Relaxed structures: amorphous SiO2/HfO2 with an oxide layer of 50% La and 50% Tc

Each slab has the added oxide between SiO2 below and HfO2 above. Learned potentials melted, quenched and relaxed it. DFT then relaxed only its middle, for up to 12 steps.

A slab (Hf24La4O116Si24Tc4), relaxed in r2SCAN:
172
Lattice="10.5 0 0 0 10.5 0 0 0 31" pbc="T T F"
O 4.412 6.795 5.249
O 7.144 5.593 5.35
O 6.762 8.245 5.388
O 9.366 8.758 5.397
O 7.743 0.365 5.583
O 1.712 7.989 5.579
O 9.973 4.476 5.831
O 1.966 5.513 5.785
Si 6.051 6.814 5.764
Si 2.872 6.86 5.969
Si 7.913 9.271 5.977
O 7.751 3.126 6.128
Si 8.308 4.665 6.154
Si 0.274 8.526 6.217
O 5.55 1.588 6.258
Si 7.18 1.645 6.458
Si 0.908 4.649 6.691
O 0.64 10.018 6.708
O 3.124 0.401 6.809
O 1.903 3.441 7.213
Si 4.538 0.977 7.376
O 5.881 6.712 7.376
O 10.245 7.582 7.416
O 3.268 7.054 7.547
O 8.402 5.485 7.551
O 7.734 9.245 7.626
Si 1.796 0.036 7.679
O 4.245 4.676 7.751
O 7.498 1.3 8.036
O 0.429 5.288 8.123
Si 4.544 6.226 8.134
Si 3.195 3.532 8.226
Si 9.655 6.299 8.201
O 5.365 10.351 8.227
O 4.045 2.17 8.334
O 1.057 1.199 8.573
Si 6.973 10.341 8.585
O 2.264 9.379 8.725
O 9.115 6.725 9.633
O 2.696 3.866 9.746
O 4.769 6.523 9.691
Si 0.643 0.784 10.09
O 7.333 10.147 10.135
O 9.979 10.1 10.096
Si 2.606 9.402 10.297
O 2.077 0.366 10.745
O 4.109 9.233 10.839
Si 8.65 9.824 11.039
O 6.953 6.059 11.149
Si 8.457 6.719 11.103
O 1.628 8.367 11.085
O 0.097 1.774 11.241
Si 5.304 6.131 11.174
Si 2.826 4.373 11.276
O 4.389 4.817 11.547
O 1.719 5.559 11.532
O 8.475 8.293 11.559
O 9.499 5.879 12.017
O 4.921 7.238 12.27
O 8.821 0.308 12.358
O 2.392 3.22 12.361
Si 4.432 8.784 12.396
Si 10.345 0.896 12.632
Si 0.515 5.869 12.603
Si 1.491 8.642 12.691
O 0.656 10.015 12.985
O 5.512 9.656 13.146
O 3.008 8.818 13.229
O 0.748 7.332 13.289
Si 1.387 3.257 13.646
O 0.331 1.994 13.734
O 0.583 4.655 13.686
O 8.21 3.384 14.266
O 5.198 2.067 14.67
O 2.363 3.187 14.969
La 6.468 9.662 15.151
O 8.268 0.846 15.291
O 2.71 6.492 15.3
O 4.673 4.58 15.46
Tc 3.843 2.316 15.643
O 8.143 5.644 15.626
O 5.373 7.352 15.569
Tc 8.426 2.531 15.69
O 3.162 0.729 15.774
Tc 4.19 6.144 16.014
O 8.53 8.432 16.033
O 9.997 2.897 16.416
Tc 8.554 6.828 16.742
O 7.244 2.942 16.826
O 5.461 10.194 17.014
O 4.302 2.662 17.213
O 10.153 6.646 17.321
O 2.578 8.521 17.471
O 4.015 6.094 17.728
Hf 3.605 10.109 17.721
O 9.58 0.505 17.888
La 0.278 9.141 17.864
O 7.457 6.841 18.058
O 1.903 0.663 18.256
Hf 0.261 2.145 18.292
O 1.637 3.553 18.279
La 7.75 0.335 19.456
O 9.16 2.655 19.571
O 9.195 8.674 19.637
La 2.648 7.199 19.717
O 3.94 9.736 19.654
O 1.083 5.571 20.032
O 6.5 8.902 20.005
O 6.477 2.252 20.057
O 8.921 5.554 20.082
O 1.25 9.229 20.078
O 0.997 1.968 20.23
Hf 2.173 3.819 20.161
O 6.437 5.607 20.162
Hf 7.751 7.293 20.349
Hf 7.679 3.925 20.43
O 3.548 2.271 20.492
O 3.682 5.054 20.538
Hf 2.434 0.452 20.564
O 9.182 0.344 21.352
O 4.039 7.503 21.459
Hf 10.317 9.038 21.535
Hf 5.18 9.171 21.529
Hf 5.216 1.946 21.615
Hf 10.326 5.671 21.592
Hf 10.101 2.092 21.679
Hf 5.14 5.757 21.654
O 3.895 0.248 21.946
O 9.09 7.398 21.863
O 6.423 0.347 22.027
O 1.099 3.836 22.011
O 8.932 3.758 21.964
O 1.099 7.341 22.03
O 1.117 0.323 22.13
O 6.143 3.84 22.063
O 6.47 7.375 22.091
O 5.215 2.093 23.742
O 10.469 2.092 23.718
O 5.214 5.592 23.74
O 10.468 5.59 23.717
O 5.214 9.092 23.741
O 10.467 9.091 23.718
O 2.497 2.085 23.927
O 7.742 2.094 23.925
O 2.496 5.587 23.924
O 7.741 5.592 23.926
O 2.497 9.088 23.927
O 7.739 9.093 23.928
Hf 1.382 0.337 24.205
Hf 6.627 0.343 24.223
Hf 1.382 3.836 24.203
Hf 6.627 3.842 24.223
Hf 1.382 7.337 24.203
Hf 6.627 7.341 24.223
Hf 3.962 2.086 25.325
Hf 9.219 2.091 25.305
Hf 3.961 5.586 25.322
Hf 9.219 5.59 25.305
Hf 3.962 9.086 25.324
Hf 9.218 9.091 25.305
O 0.01 0.341 25.673
O 2.814 0.336 25.745
O 5.257 0.34 25.697
O 8.071 0.344 25.74
O 0.013 3.838 25.673
O 2.814 3.836 25.74
O 5.258 3.84 25.699
O 8.073 3.843 25.741
O 0.011 7.342 25.672
O 2.814 7.336 25.741
O 5.258 7.338 25.698
O 8.072 7.341 25.739

A slab (Hf24La4O116Si24Tc4), relaxed in r2SCAN:
172
Lattice="10.5 0 0 0 10.5 0 0 0 31" pbc="T T F"
O 4.008 6.889 5.354
O 0.987 2.714 5.492
O 1.86 5.415 5.48
O 1.375 8.033 5.538
O 0.278 0.039 5.684
O 5.607 4.732 5.724
O 6.736 7.254 5.739
O 9.162 8.438 5.892
Si 5.41 6.345 6.048
Si 2.464 6.873 5.951
O 5.872 1.86 6.075
Si 0.933 4.253 6.113
O 9.908 4.815 6.219
Si 0.179 8.973 6.191
Si 1.073 1.298 6.344
O 6.916 9.828 6.338
Si 6.163 3.413 6.542
Si 7.649 8.38 6.53
O 2.594 0.757 6.565
O 7.766 3.491 6.56
Si 6.219 0.589 7.072
Si 8.824 4.387 7.36
O 1.383 4.031 7.643
O 5.21 6.527 7.647
O 2.664 7.051 7.571
O 4.829 0.07 7.768
O 0.377 8.959 7.789
O 0.527 1.597 7.873
Si 3.307 0.58 8.02
O 5.564 3.476 8.042
O 8.032 5.595 8.04
O 7.77 8.082 8.14
O 7.292 1.156 8.184
Si 3.836 6.4 8.498
O 3.392 2.081 8.642
Si 0.557 3.048 8.622
O 9.531 3.603 8.6
O 3.46 4.846 8.62
Si 4.21 3.451 8.906
O 2.446 10.055 8.982
Si 7.925 6.795 9.109
Si 1.04 9.301 9.229
Si 7.053 0.877 9.763
O 9.341 6.777 9.834
O 4.054 7.15 9.874
O 1.138 7.94 10.086
O 1.111 3.13 10.166
O 6.702 6.75 10.151
O 0.355 10.339 10.255
O 5.664 0.588 10.384
O 4.78 3.495 10.397
O 8.365 0.846 10.601
Si 0.092 6.942 10.834
O 0.967 5.592 10.948
Si 5.303 7.076 10.937
Si 1.369 4.128 11.47
O 5.301 8.521 11.62
Si 1.011 0.178 11.742
O 2.592 0.529 11.679
Si 4.526 4.217 11.828
O 4.966 5.782 11.861
O 2.898 4.083 12.008
Hf 4.459 10.315 11.988
Si 8.83 0.819 12.226
O 9.926 7.375 12.236
O 10.393 1.279 12.255
O 0.822 9.382 12.688
O 5.503 3.385 12.777
O 0.439 3.839 12.782
O 8.755 9.791 12.752
O 7.814 1.888 12.852
Si 9.936 8.688 13.227
O 5.464 0.851 13.265
Si 6.336 2.209 13.54
O 3.654 9.278 13.569
O 9.1 5.266 14.268
Tc 10.353 4.167 14.504
O 4.774 4.97 14.818
O 2.891 6.835 14.769
O 5.583 7.58 14.832
O 9.854 8.303 14.768
Tc 3.976 8.136 14.898
O 9.924 2.576 14.974
O 6.596 2.677 15.033
O 1.356 10.091 14.967
O 1.217 4.824 15.233
O 3.981 2.521 15.848
O 9.143 0.007 16.049
Tc 4.634 4.09 16.221
Tc 0.255 9.859 16.227
O 3.773 8.971 16.415
O 9.538 4.523 16.653
La 8.066 2.315 16.779
La 8.994 6.595 16.863
O 3.404 4.826 17.135
O 6.131 4.32 17.182
O 0.505 8.354 17.185
O 0.966 0.582 17.29
La 3.834 0.716 17.46
O 6.162 1.039 17.453
La 1.14 4.428 18.664
O 2.455 2.267 18.83
O 7.517 6.402 18.813
O 10.146 6.474 18.927
O 10.201 2.505 19.046
O 2.271 6.5 19.012
O 7.539 2.773 19.055
O 2.293 9.771 19.063
O 5.005 2.734 19.216
O 7.45 9.662 19.187
O 4.938 9.759 19.167
O 5.043 6.263 19.256
O 10.23 9.763 19.286
Hf 6.194 4.5 19.439
Hf 1.06 8.056 19.443
Hf 0.984 0.93 19.531
Hf 6.348 0.976 19.501
Hf 6.286 7.996 19.599
Hf 8.959 2.8 20.636
O 2.534 4.417 20.574
Hf 3.534 6.221 20.624
Hf 8.954 6.223 20.62
Hf 3.594 2.699 20.671
Hf 3.594 9.735 20.738
Hf 8.849 9.728 20.712
O 7.704 4.58 20.766
O 7.809 1.03 20.895
O 2.448 0.968 21.008
O 10.208 4.52 21.011
O 7.723 7.898 20.974
O 2.45 8.031 20.97
O 5.015 0.959 21.123
O 5.004 4.474 21.124
O 10.279 7.929 21.1
O 4.994 8.036 21.148
O 10.264 1.032 21.177
O 3.857 2.736 22.803
O 9.107 2.739 22.792
O 3.857 6.235 22.804
O 9.111 6.241 22.789
O 3.853 9.743 22.804
O 9.107 9.75 22.789
O 1.139 2.74 22.995
O 6.385 2.737 22.997
O 1.139 6.238 22.991
O 6.385 6.24 22.99
O 1.136 9.742 22.996
O 6.383 9.74 22.991
Hf 0.022 0.992 23.277
Hf 5.268 0.989 23.287
Hf 0.024 4.488 23.274
Hf 5.271 4.488 23.284
Hf 0.026 7.989 23.273
Hf 5.27 7.989 23.284
Hf 2.608 2.737 24.389
Hf 7.862 2.738 24.38
Hf 2.607 6.235 24.387
Hf 7.861 6.24 24.374
Hf 2.607 9.739 24.39
Hf 7.86 9.74 24.376
O 9.155 4.491 24.745
O 9.158 7.992 24.742
O 1.461 0.99 24.811
O 3.904 0.988 24.765
O 6.715 0.987 24.809
O 9.156 0.992 24.752
O 1.46 4.489 24.811
O 3.905 4.485 24.76
O 6.716 4.493 24.805
O 1.463 7.987 24.805
O 3.905 7.988 24.76
O 6.717 7.991 24.804

A slab (Hf24La4O116Si24Tc4), relaxed in r2SCAN:
172
Lattice="10.5 0 0 0 10.5 0 0 0 31" pbc="T T F"
O 7.545 0.778 5.249
O 10.329 0.141 5.365
O 1.851 8.677 5.476
O 4.796 1.503 5.593
O 2.276 0.732 5.742
O 2.401 5.958 5.694
O 6.737 3.185 5.761
Si 8.825 0.057 5.977
Si 6.364 1.635 6.006
O 4.416 7.71 5.978
O 8.548 8.969 5.972
Si 2.773 7.508 6.13
Si 1.202 10.078 6.07
O 6.147 5.694 6.172
O 2.776 3.269 6.252
Si 3.366 1.736 6.359
O 0.393 4.509 6.708
Si 2.027 4.667 6.662
Si 6.69 4.343 6.873
O 9.346 6.672 6.913
Si 5.548 6.995 6.934
Si 8.456 7.984 7.238
O 8.212 4.478 7.416
O 6.854 7.806 7.446
O 8.913 0.657 7.509
Si 9.656 5.201 7.524
O 6.475 1.238 7.588
O 2.497 7.604 7.729
O 0.888 9.844 7.66
O 3.584 1.217 7.875
O 5.593 3.934 8.015
O 2.55 5.073 8.15
O 4.798 6.534 8.294
O 9.142 8.653 8.542
Si 7.773 1.135 8.571
Si 3.217 6.475 8.64
Si 0.05 9.358 8.963
O 10.115 5.268 9.072
O 7.63 2.556 9.336
Si 3.921 1.178 9.445
Si 6.136 3.315 9.431
O 7.38 10.484 9.642
O 4.689 10.267 9.805
O 0.026 0.282 9.879
O 4.955 2.335 9.944
O 0.721 8.219 9.947
O 2.481 1.333 10.141
O 2.9 6.789 10.183
O 0.38 3.012 10.265
O 6.448 4.588 10.35
Si 6.121 9.779 10.376
Si 10.331 4.545 10.499
O 6.394 8.137 10.45
Si 0.924 1.486 10.585
Si 1.471 7.124 10.907
O 0.798 5.658 11.191
O 8.951 4.524 11.326
Si 7.378 4.607 11.684
O 6.268 9.892 12.003
O 8.694 8.443 12.128
O 0.973 1.388 12.207
O 7.122 6.214 12.183
Tc 7.103 8.007 12.23
O 1.685 7.766 12.38
O 6.849 3.527 12.683
O 3.411 0.685 13.053
Si 2.213 1.732 13.231
O 2.597 3.243 13.485
O 3.867 6.983 13.758
Si 2.355 7.431 13.827
O 6.581 8.281 13.828
O 7.06 1.46 14.188
La 5.197 10.496 14.219
O 10.02 9.703 14.287
O 8.748 3.845 14.396
O 2.227 8.965 14.646
O 1.429 1.219 14.738
Tc 7.274 3.114 14.741
La 3.586 4.808 14.836
O 1.611 6.439 14.825
O 5.879 4.162 14.9
Tc 0.903 10.084 15.119
O 8.982 7.067 15.38
O 4.414 1.121 15.931
O 7.483 2.769 16.466
Tc 8.053 6.964 16.794
O 6.821 8.184 16.765
O 0.601 9.925 16.753
O 7.217 5.5 16.927
O 2.62 4.68 17.012
O 9.673 4.814 17.237
La 0.841 6.217 17.171
Si 4.293 1.612 17.476
O 4.615 3.223 17.6
O 4.875 5.864 17.604
O 2.79 1.328 18.038
Si 3.921 4.641 18.039
Hf 8.305 3.726 18.139
O 9.118 7.335 18.141
O 5.391 0.842 18.392
O 2.609 7.124 18.493
O 9.409 2.211 18.58
La 4.887 7.906 18.574
O 6.879 2.974 19.643
O 3.592 4.711 19.656
O 8.125 5.074 19.714
O 3.719 9.798 19.839
Hf 2.407 0.901 19.935
O 0.584 10.372 19.901
O 0.573 5.221 19.956
O 0.48 7.664 20.045
O 7.743 0.342 20.17
O 7.406 7.877 20.189
Hf 5.918 1.326 20.276
Hf 9.644 1.284 20.269
Hf 2.26 6.486 20.337
Hf 9.185 6.717 20.339
O 3.917 2.086 20.62
O 1.059 2.332 20.648
O 4.295 7.287 20.662
Hf 7.465 4.003 21.417
O 9.174 2.822 21.493
Hf 4.26 3.894 21.54
Hf 0.422 4.005 21.511
Hf 0.557 9.076 21.536
Hf 7.708 9.313 21.507
Hf 3.875 8.979 21.63
O 5.761 10.126 21.83
O 5.955 2.629 21.899
O 5.798 5.165 21.93
O 2.175 7.838 21.893
O 9.298 8.026 21.886
O 9.441 0.011 22.009
O 2.366 4.922 21.956
O 9.262 5.328 21.987
O 2.31 10.425 21.973
O 0.566 4.035 23.661
O 4.067 4.035 23.658
O 7.569 4.037 23.656
O 0.559 9.287 23.653
O 4.068 9.285 23.653
O 7.578 9.287 23.653
O 0.566 1.314 23.848
O 4.067 1.31 23.849
O 7.569 1.314 23.845
O 0.564 6.561 23.849
O 7.566 6.563 23.845
O 4.065 6.56 23.85
Hf 2.314 0.2 24.137
Hf 5.819 0.198 24.135
Hf 9.317 0.195 24.139
Hf 2.313 5.446 24.143
Hf 5.817 5.447 24.14
Hf 9.314 5.444 24.141
Hf 0.566 2.78 25.243
Hf 4.067 2.782 25.24
Hf 7.569 2.78 25.238
Hf 0.563 8.034 25.238
Hf 4.066 8.033 25.237
Hf 7.568 8.033 25.236
O 2.317 4.075 25.616
O 5.818 4.075 25.611
O 9.312 4.073 25.615
O 2.312 9.326 25.605
O 5.819 9.325 25.605
O 9.317 9.324 25.616
O 2.316 1.634 25.664
O 5.818 1.633 25.663
O 9.316 1.63 25.666
O 2.315 6.886 25.665
O 5.817 6.885 25.664
O 9.313 6.881 25.665

A slab (Hf24La4O116Si24Tc4), relaxed in r2SCAN:
172
Lattice="10.5 0 0 0 10.5 0 0 0 31" pbc="T T F"
O 3.939 5.173 5.316
O 6.318 6.711 5.293
O 1.421 1.264 5.546
O 8.316 8.392 5.471
O 9.181 1.003 5.613
O 1.202 4.577 5.611
O 3.978 0.631 5.747
O 0.269 9.429 5.747
O 8.992 4.563 5.809
O 10.44 6.802 5.819
O 5.67 9.144 5.779
O 6.534 1.057 5.971
Si 5.37 5.598 5.984
Si 0.126 0.5 6.13
O 6.305 4.277 6.141
Si 6.825 8.054 6.054
Si 2.709 4.539 6.203
Si 9.786 8.22 6.178
Si 10.389 5.257 6.292
Si 5.329 0.082 6.422
Si 2.78 1.459 6.416
O 3.137 3.019 6.5
Si 7.97 1.132 6.694
Si 7.769 4.099 6.799
O 8.038 2.604 7.329
O 4.993 6.322 7.385
O 2.613 5.385 7.587
O 0.086 0.824 7.742
O 7.034 8.044 7.683
O 9.595 8.329 7.793
O 8.042 10.459 7.806
O 2.591 0.856 7.917
O 10.423 5.112 7.926
O 5.168 0.045 8.045
O 7.86 4.992 8.149
Si 3.793 6.082 8.428
Si 8.206 8.943 8.371
Si 1.27 0.757 8.844
Si 9.235 4.966 9.018
O 3.304 7.44 9.153
O 4.4 5.074 9.529
Si 5.108 0.274 9.638
O 1.149 9.857 9.643
O 9.414 3.623 9.919
O 1.309 1.921 9.967
O 8.159 8.872 9.96
O 4.306 1.623 10.133
O 9.106 6.175 10.091
O 6.613 0.591 10.156
O 4.523 9.425 10.379
Si 3.667 8.049 10.623
Si 5.072 5.381 10.964
O 6.668 5.592 10.951
Si 1.1 9.481 11.225
Si 8.161 5.99 11.413
O 4.439 6.838 11.428
Si 9.27 3.315 11.514
O 2.321 8.435 11.46
Si 8.551 8.86 11.529
Si 1.441 1.889 11.596
Si 4.431 2.389 11.591
Si 7.057 0.981 11.669
O 8.164 2.155 11.708
O 4.82 3.967 11.73
O 10.165 8.904 11.662
O 1.29 0.347 12.079
O 0.204 2.815 12.124
O 2.898 2.346 12.156
O 8.793 4.714 12.227
O 8.119 7.422 12.173
O 7.776 10.115 12.232
O 5.654 1.555 12.349
O 1.931 5.211 12.688
Tc 1.614 5.091 14.335
O 6.106 10.126 14.502
O 5.026 7.556 14.734
O 0.106 5.763 14.755
O 1.655 3.466 14.932
O 7.621 2.903 14.958
O 5.097 4.189 15.038
O 9.077 9.603 15.175
O 2.726 6.03 15.307
Tc 5.135 9.128 15.427
O 3.486 9.755 15.624
Tc 6.25 3.216 15.88
O 5.562 1.771 16.393
O 0.551 0.314 16.83
O 0.582 8.454 16.83
Tc 9.488 9.624 16.785
La 4.742 6.084 16.874
O 5.806 8.805 16.955
O 6.622 4.31 17.237
La 1.197 2.558 17.334
Hf 2.207 9.634 17.307
O 8.588 0.438 17.506
O 10.355 4.352 17.468
La 1.019 6.244 17.462
O 8.654 8.253 17.506
O 3.159 4.569 17.632
O 3.112 7.729 17.742
O 2.91 0.954 17.868
La 8.542 4.344 19.014
O 10.027 2.189 19.301
O 7.301 6.352 19.301
O 10.013 6.507 19.346
O 2.017 9.48 19.343
O 7.331 2.377 19.369
O 4.674 6.152 19.384
O 4.623 2.571 19.545
O 7.277 9.607 19.476
O 9.854 9.604 19.494
Hf 3.533 4.339 19.611
Hf 8.479 0.773 19.745
Hf 8.464 7.943 19.745
O 4.484 9.614 19.657
Hf 3.396 0.89 19.837
O 2.049 2.98 19.787
O 2.115 5.869 19.856
Hf 3.328 7.832 19.877
Hf 0.536 2.461 21.005
Hf 6.072 2.595 21.003
Hf 6.057 6.111 20.985
Hf 0.678 9.606 20.998
O 1.837 0.813 21.142
O 7.09 4.37 21.092
Hf 0.551 6.269 21.054
Hf 5.974 9.613 21.063
O 7.139 0.827 21.336
O 10.223 4.362 21.333
O 1.837 7.92 21.28
O 7.125 7.87 21.327
O 9.792 0.827 21.488
O 4.625 0.884 21.521
O 4.517 4.434 21.46
O 4.598 7.794 21.483
O 9.782 7.896 21.489
O 0.503 2.606 23.156
O 5.754 2.607 23.158
O 0.504 6.116 23.154
O 5.754 6.112 23.158
O 0.505 9.613 23.155
O 5.754 9.613 23.158
O 3.226 2.616 23.352
O 8.476 2.617 23.352
O 3.227 6.116 23.352
O 8.475 6.116 23.35
O 3.226 9.615 23.351
O 8.478 9.614 23.351
Hf 4.342 0.866 23.641
Hf 9.592 0.866 23.639
Hf 4.341 4.366 23.644
Hf 9.589 4.367 23.641
Hf 4.341 7.867 23.641
Hf 9.592 7.866 23.639
Hf 1.756 2.613 24.74
Hf 7.006 2.613 24.742
Hf 1.755 6.115 24.74
Hf 7.006 6.115 24.742
Hf 1.756 9.614 24.74
Hf 7.008 9.614 24.741
O 0.463 0.865 25.112
O 5.714 0.866 25.114
O 0.463 4.367 25.11
O 5.713 4.365 25.116
O 0.462 7.867 25.112
O 5.713 7.869 25.114
O 2.903 0.865 25.165
O 8.155 0.864 25.164
O 2.904 4.365 25.168
O 8.154 4.367 25.168
O 2.904 7.865 25.166
O 8.155 7.863 25.166

A slab (Hf24La4O116Si24Tc4), relaxed in r2SCAN:
172
Lattice="10.5 0 0 0 10.5 0 0 0 31" pbc="T T F"
O 1.486 5.811 5.168
O 2.027 2.975 5.423
O 1.448 0.438 5.461
O 0.643 8.482 5.524
O 9.312 0.175 5.842
O 3.98 1.221 5.839
O 10.128 4.132 5.92
Si 1.259 4.335 5.881
O 6.756 0.891 6.004
Si 1.515 7.2 6.077
O 5.111 9.277 6.085
Si 0.287 9.986 6.083
Si 2.407 1.551 6.157
O 3.102 7.544 6.29
Si 5.26 0.381 6.41
Si 8.188 0.898 6.816
Si 4.492 8.036 6.968
O 8.543 2.497 7.143
O 7.865 5.227 7.097
Si 9.067 4.085 7.176
O 5.612 6.841 7.164
O 1.867 4.511 7.384
O 0.76 6.857 7.483
O 0.387 9.993 7.706
O 2.063 1.444 7.787
O 5.217 0.581 8.01
Si 6.961 6.324 7.962
O 8.077 10.421 8.161
Si 0.943 5.465 8.304
O 10.018 4.666 8.427
O 7.754 7.709 8.395
O 4.125 8.691 8.425
Si 0.948 0.635 8.708
Si 4.861 9.972 9.118
O 10.393 1.771 9.236
Si 7.731 9.165 9.152
O 6.532 5.505 9.28
O 8.12 3.357 9.651
O 1.613 5.749 9.717
O 6.237 9.387 9.736
O 1.385 10.199 9.97
O 4.096 0.178 10.319
Si 9.447 2.601 10.259
Si 7.345 4.616 10.361
O 8.697 9.172 10.438
O 8.554 5.568 10.995
O 10.295 3.653 11.17
Si 1.821 6.218 11.244
O 2.192 7.817 11.241
O 8.783 1.565 11.291
O 3.05 2.345 11.37
Si 1.509 9.33 11.36
O 6.422 4.353 11.619
Si 3.589 0.835 11.692
O 2.864 5.115 11.89
Si 9.749 4.981 11.961
Si 8.967 9.021 12.048
O 0.44 6.054 12.061
O 0.099 9.134 12.112
O 2.465 10.305 12.254
Si 2.999 3.579 12.453
O 8.269 7.735 12.675
O 4.778 0.97 12.804
Si 8.485 1.36 12.842
O 8.392 10.262 12.977
La 6.962 6.009 13.135
O 4.456 3.494 13.209
O 1.674 3.19 13.336
O 7.097 2.059 13.392
O 9.06 4.708 13.4
Si 5.426 2.222 13.63
O 9.698 1.932 13.785
Si 0.626 2.513 14.377
O 5.365 7.332 14.638
O 3.621 9.485 14.602
O 10.486 6.379 14.864
O 6.325 9.954 15.046
O 1.306 1.338 15.233
O 5.446 2.278 15.235
Tc 5.018 8.886 15.301
O 0.234 3.752 15.389
O 7.92 5.827 15.403
O 3.271 3.993 15.598
Tc 9.521 5.207 15.568
La 7.482 1.663 16.197
O 8.512 3.585 16.591
O 0.205 8.914 16.65
Hf 0.983 0.189 16.848
O 3.683 1.259 16.773
Tc 3.73 3.045 16.902
O 4.731 8.857 17.03
O 9.969 5.678 17.255
O 9.864 1.09 17.366
O 5.155 3.571 17.622
O 6.413 0.549 18.041
O 2.431 3.292 18.076
Hf 10.414 7.637 18.073
Hf 4.514 0.072 18.31
O 2.297 10.339 18.334
La 10.007 3.286 18.377
O 1.687 7.063 18.518
O 8.289 7.465 18.472
O 6.262 5.782 18.756
Tc 7.441 6.457 19.722
O 10.081 8.783 19.713
O 4.297 9.253 19.782
La 8.096 10.241 19.774
O 3.996 1.471 19.9
O 9.095 1.838 19.946
O 1.017 4.82 19.914
O 8.818 5.278 19.861
O 1.248 1.71 20.009
O 3.706 4.967 20.12
Hf 2.404 6.591 20.293
O 6.781 8.16 20.344
Hf 2.373 3.337 20.441
Hf 2.418 10.45 20.459
O 2.006 8.54 20.734
O 6.151 3.281 21.194
O 6.763 5.972 21.343
O 6.317 0.039 21.354
Hf 5.183 8.786 21.516
Hf 5.196 1.647 21.613
Hf 10.262 1.686 21.599
Hf 5.086 4.902 21.593
Hf 10.17 5.084 21.614
Hf 0.14 8.55 21.679
O 1.132 6.582 21.807
O 4.111 6.954 21.795
O 1.059 3.377 21.93
O 1.028 10.496 21.882
O 9.185 6.942 22.024
O 9.078 10.323 21.974
O 3.729 3.262 22.061
O 9.057 3.43 22.119
O 3.815 10.388 22.067
O 4.966 1.624 23.709
O 10.213 1.633 23.698
O 4.97 5.126 23.707
O 10.215 5.13 23.701
O 4.97 8.618 23.712
O 10.217 8.627 23.702
O 2.439 1.619 23.893
O 7.686 1.634 23.901
O 2.44 5.118 23.895
O 7.688 5.135 23.906
O 2.444 8.617 23.9
O 7.688 8.63 23.905
Hf 3.556 3.37 24.187
Hf 8.801 3.383 24.186
Hf 3.558 6.867 24.19
Hf 8.803 6.882 24.19
Hf 3.556 10.37 24.192
Hf 8.801 10.383 24.184
Hf 0.966 1.621 25.282
Hf 6.217 1.629 25.295
Hf 0.967 5.119 25.285
Hf 6.217 5.129 25.297
Hf 0.968 8.619 25.286
Hf 6.219 8.626 25.299
O 2.115 3.367 25.708
O 4.923 3.378 25.664
O 7.366 3.38 25.717
O 10.174 3.378 25.658
O 2.112 6.866 25.709
O 4.92 6.87 25.672
O 7.365 6.882 25.723
O 10.172 6.877 25.663
O 2.111 10.369 25.709
O 4.92 10.376 25.671
O 7.363 10.38 25.714
O 10.17 10.382 25.656
